Relaxed structures: FeSi

The amount of Os in FeSi was varied, by putting it in place of one Fe atom in cells of 64, 32 and 16 atoms. In each cell the atoms and the lattice relaxed.

FeSi (Pm-3m), relaxed in vdW-DF2 (SIESTA):
{"group": "Pm-3m", "cell": {"a": 2.821}, "sites": [["Fe", "1a", 0, 0, 0], ["Si", "1b", 0.5, 0.5, 0.5]]}

Os substituting for Fe in FeSi (Pm-3m), 3.12% Os, relaxed in r2SCAN (our DFT code):
{"group": "Im-3m", "cell": {"a": 10.942}, "sites": [["Fe", "6b", 0, 0, 0.5], ["Fe", "8c", 0.25, 0.25, 0.25], ["Fe", "12d", 0, 0.25, 0.5], ["Fe", "12e", 0, 0, 0.2524], ["Fe", "24h", 0, 0.2508, 0.2508], ["Os", "2a", 0, 0, 0], ["Si", "16f", 0.1285, 0.1285, 0.1285], ["Si", "48k", 0.1246, 0.3754, 0.3754]]}

Os substituting for Fe in FeSi (Pm-3m), 3.12% Os, relaxed in PBEsol (our DFT code):
{"group": "Im-3m", "cell": {"a": 10.963}, "sites": [["Fe", "6b", 0, 0, 0.5], ["Fe", "8c", 0.25, 0.25, 0.25], ["Fe", "12d", 0, 0.25, 0.5], ["Fe", "12e", 0, 0, 0.2522], ["Fe", "24h", 0, 0.2508, 0.2508], ["Os", "2a", 0, 0, 0], ["Si", "16f", 0.1284, 0.1284, 0.1284], ["Si", "48k", 0.1246, 0.1246, 0.3754]]}

Os substituting for Fe in FeSi (Pm-3m), 3.12% Os, relaxed in r2SCAN+SOC (our DFT code):
{"group": "Im-3m", "cell": {"a": 10.941}, "sites": [["Fe", "6b", 0, 0, 0.5], ["Fe", "8c", 0.25, 0.25, 0.25], ["Fe", "12d", 0, 0.25, 0.5], ["Fe", "12e", 0, 0, 0.2523], ["Fe", "24h", 0, 0.2508, 0.2508], ["Os", "2a", 0, 0, 0], ["Si", "16f", 0.1284, 0.1284, 0.1284], ["Si", "48k", 0.1246, 0.3754, 0.3754]]}

Os substituting for Fe in FeSi (Pm-3m), 3.12% Os, relaxed in HSE06 (our DFT code):
{"group": "Im-3m", "cell": {"a": 10.877}, "sites": [["Fe", "6b", 0, 0, 0.5], ["Fe", "8c", 0.25, 0.25, 0.25], ["Fe", "12d", 0, 0.25, 0.5], ["Fe", "12e", 0, 0, 0.253], ["Fe", "24h", 0, 0.2509, 0.2509], ["Os", "2a", 0, 0, 0], ["Si", "16f", 0.1286, 0.1286, 0.1286], ["Si", "48k", 0.1245, 0.3754, 0.3754]]}

Os substituting for Fe in FeSi (Pm-3m), 6.25% Os, relaxed in r2SCAN (our DFT code):
{"group": "Fm-3m", "cell": {"a": 10.98}, "sites": [["Fe", "4b", 0, 0, 0.5], ["Fe", "8c", 0.25, 0.25, 0.25], ["Fe", "24d", 0, 0.25, 0.25], ["Fe", "24e", 0, 0, 0.252], ["Os", "4a", 0, 0, 0], ["Si", "32f", 0.1241, 0.1241, 0.3759], ["Si", "32f", 0.1282, 0.1282, 0.1282]]}

Os substituting for Fe in FeSi (Pm-3m), 6.25% Os, relaxed in PBEsol (our DFT code):
{"group": "Fm-3m", "cell": {"a": 10.993}, "sites": [["Fe", "4b", 0, 0, 0.5], ["Fe", "8c", 0.25, 0.25, 0.25], ["Fe", "24d", 0, 0.25, 0.25], ["Fe", "24e", 0, 0, 0.2517], ["Os", "4a", 0, 0, 0], ["Si", "32f", 0.1241, 0.1241, 0.3759], ["Si", "32f", 0.1282, 0.1282, 0.1282]]}

Os substituting for Fe in FeSi (Pm-3m), 6.25% Os, relaxed in r2SCAN+SOC (our DFT code):
{"group": "Fm-3m", "cell": {"a": 10.981}, "sites": [["Fe", "4b", 0, 0, 0.5], ["Fe", "8c", 0.25, 0.25, 0.25], ["Fe", "24d", 0, 0.25, 0.25], ["Fe", "24e", 0, 0, 0.252], ["Os", "4a", 0, 0, 0], ["Si", "32f", 0.1241, 0.1241, 0.3759], ["Si", "32f", 0.1282, 0.1282, 0.1282]]}

Os substituting for Fe in FeSi (Pm-3m), 6.25% Os, relaxed in HSE06 (our DFT code):
{"group": "Fm-3m", "cell": {"a": 10.917}, "sites": [["Fe", "4b", 0, 0, 0.5], ["Fe", "8c", 0.25, 0.25, 0.25], ["Fe", "24d", 0, 0.25, 0.25], ["Fe", "24e", 0, 0, 0.2526], ["Os", "4a", 0, 0, 0], ["Si", "32f", 0.124, 0.124, 0.376], ["Si", "32f", 0.1283, 0.1283, 0.1283]]}

Os substituting for Fe in FeSi (Pm-3m), 12.5% Os, relaxed in r2SCAN (our DFT code):
{"group": "Pm-3m", "cell": {"a": 5.524}, "sites": [["Fe", "1b", 0.5, 0.5, 0.5], ["Fe", "3c", 0, 0.5, 0.5], ["Fe", "3d", 0, 0, 0.5], ["Os", "1a", 0, 0, 0], ["Si", "8g", 0.2547, 0.2547, 0.2547]]}

Os substituting for Fe in FeSi (Pm-3m), 12.5% Os, relaxed in PBEsol (our DFT code):
{"group": "Pm-3m", "cell": {"a": 5.53}, "sites": [["Fe", "1b", 0.5, 0.5, 0.5], ["Fe", "3c", 0, 0.5, 0.5], ["Fe", "3d", 0, 0, 0.5], ["Os", "1a", 0, 0, 0], ["Si", "8g", 0.2547, 0.2547, 0.2547]]}

Os substituting for Fe in FeSi (Pm-3m), 12.5% Os, relaxed in LDA (GPAW):
{"group": "Pm-3m", "cell": {"a": 5.498}, "sites": [["Fe", "1b", 0.5, 0.5, 0.5], ["Fe", "3c", 0, 0.5, 0.5], ["Fe", "3d", 0, 0, 0.5], ["Os", "1a", 0, 0, 0], ["Si", "8g", 0.2548, 0.2548, 0.2548]]}

Os substituting for Fe in FeSi (Pm-3m), 12.5% Os, relaxed in r2SCAN+SOC (our DFT code):
{"group": "Pm-3m", "cell": {"a": 5.524}, "sites": [["Fe", "1b", 0.5, 0.5, 0.5], ["Fe", "3c", 0, 0.5, 0.5], ["Fe", "3d", 0, 0, 0.5], ["Os", "1a", 0, 0, 0], ["Si", "8g", 0.2547, 0.2547, 0.2547]]}

Os substituting for Fe in FeSi (Pm-3m), 12.5% Os, relaxed in HSE06 (our DFT code):
{"group": "Pm-3m", "cell": {"a": 5.494}, "sites": [["Fe", "1b", 0.5, 0.5, 0.5], ["Fe", "3c", 0, 0.5, 0.5], ["Fe", "3d", 0, 0, 0.5], ["Os", "1a", 0, 0, 0], ["Si", "8g", 0.2547, 0.2547, 0.2547]]}

Os substituting for Fe in FeSi (Pm-3m), 12.5% Os, relaxed in vdW-DF2 (SIESTA):
{"group": "Pm-3m", "cell": {"a": 5.711}, "sites": [["Fe", "1b", 0.5, 0.5, 0.5], ["Fe", "3c", 0, 0.5, 0.5], ["Fe", "3d", 0, 0, 0.5], ["Os", "1a", 0, 0, 0], ["Si", "8g", 0.2545, 0.2545, 0.2545]]}
